Relaxed structures: Pnma YF3(010) on Fm-3m GeTe(100)

2 cells of YF3(010) on 3 of GeTe(100), with [001] along [011]; the film is strained by −1.0% and −3.1% in the plane and +1.5% along its normal. The learned potential PET-MAD placed the film on the substrate, for up to three pairs of terminations. DFT then relaxed up to 6 Å on each side of the interface, with the rest of the substrate held and the rest of the film rigid, and the same atoms of each slab alone.

The strained slab of Pnma YF3(010) alone (72 F and 24 Y atoms), relaxed in r2SCAN+rVV10:
96
Lattice="4.2036 0 0 0 12.6107 0 0 0 33.6" pbc="T T F"
F 3.725 1.514 6.843
F 0.566 4.667 6.843
F 3.725 7.82 6.843
F 0.566 10.973 6.843
F 1.496 0.626 8.091
Y 0.758 2.853 8.118
F 2.795 3.778 8.091
Y 3.533 6.005 8.118
F 1.496 6.931 8.091
Y 0.758 9.158 8.118
F 2.795 10.084 8.091
Y 3.533 12.311 8.118
F 3.696 1.55 9.436
F 0.595 4.703 9.436
F 3.696 7.856 9.436
F 0.595 11.008 9.436
F 1.572 2.616 10.294
F 2.719 5.769 10.294
F 1.572 8.922 10.294
F 2.719 12.074 10.294
F 0.754 0.384 11.599
Y 2.923 1.331 11.596
F 3.537 3.537 11.599
Y 1.367 4.483 11.596
F 0.754 6.69 11.599
Y 2.923 7.636 11.596
F 3.537 9.842 11.599
Y 1.367 10.789 11.596
F 1.564 2.609 12.883
F 2.727 5.762 12.883
F 1.564 8.915 12.883
F 2.727 12.067 12.883
F 3.668 1.547 13.776
F 0.624 4.699 13.777
F 3.668 7.853 13.776
F 0.624 11.004 13.777
F 1.434 0.619 15.064
Y 0.832 2.818 15.065
F 2.858 3.772 15.064
Y 3.462 5.973 15.065
F 1.434 6.924 15.064
Y 0.832 9.124 15.065
F 2.858 10.077 15.064
Y 3.462 12.278 15.065
F 3.669 1.548 16.354
F 0.623 4.701 16.354
F 3.669 7.853 16.354
F 0.623 11.006 16.354
F 1.565 2.61 17.245
F 2.724 5.764 17.244
F 1.565 8.916 17.245
F 2.724 12.069 17.244
F 0.755 0.386 18.534
Y 2.931 1.339 18.533
F 3.535 3.538 18.534
Y 1.357 4.491 18.534
F 0.755 6.691 18.534
Y 2.931 7.644 18.533
F 3.535 9.844 18.534
Y 1.357 10.796 18.534
F 1.564 2.609 19.821
F 2.727 5.762 19.821
F 1.564 8.915 19.821
F 2.727 12.067 19.821
F 3.668 1.547 20.714
F 0.624 4.699 20.715
F 3.668 7.853 20.714
F 0.624 11.004 20.715
F 1.433 0.618 22.003
Y 0.827 2.822 22.011
F 2.86 3.77 22.002
Y 3.463 5.975 22.011
F 1.433 6.923 22.003
Y 0.827 9.128 22.011
F 2.86 10.075 22.002
Y 3.463 12.28 22.011
F 3.671 1.541 23.306
F 0.621 4.694 23.308
F 3.671 7.846 23.306
F 0.621 11 23.308
F 1.59 2.606 24.174
F 2.7 5.759 24.174
F 1.59 8.911 24.174
F 2.7 12.064 24.174
F 0.699 0.382 25.524
Y 2.865 1.31 25.495
F 3.592 3.533 25.523
Y 1.424 4.462 25.494
F 0.699 6.687 25.524
Y 2.865 7.615 25.495
F 3.592 9.839 25.523
Y 1.424 10.767 25.494
F 1.617 2.647 26.78
F 2.672 5.8 26.781
F 1.617 8.952 26.78
F 2.672 12.105 26.781
